Relaxed crystal structures

LaMg2As2 (P-3m1), relaxed in r2SCAN:
{"group": "P-3m1", "cell": {"a": 4.375, "c": 7.273}, "sites": [["La", "1a", 0, 0, 0], ["Mg", "2d", "1/3", "2/3", 0.3663], ["As", "2d", "1/3", "2/3", 0.7393]]}

Li2LaTe2 (P-3m1), relaxed in r2SCAN:
{"group": "P-3m1", "cell": {"a": 4.529, "c": 7.719}, "sites": [["La", "1a", 0, 0, 0], ["Li", "2d", "1/3", "2/3", 0.3706], ["Te", "2d", "1/3", "2/3", 0.7405]]}

LaMg2Sb2 (P-3m1), relaxed in r2SCAN:
{"group": "P-3m1", "cell": {"a": 4.69, "c": 7.637}, "sites": [["La", "1a", 0, 0, 0], ["Mg", "2d", "1/3", "2/3", 0.3642], ["Sb", "2d", "1/3", "2/3", 0.7448]]}
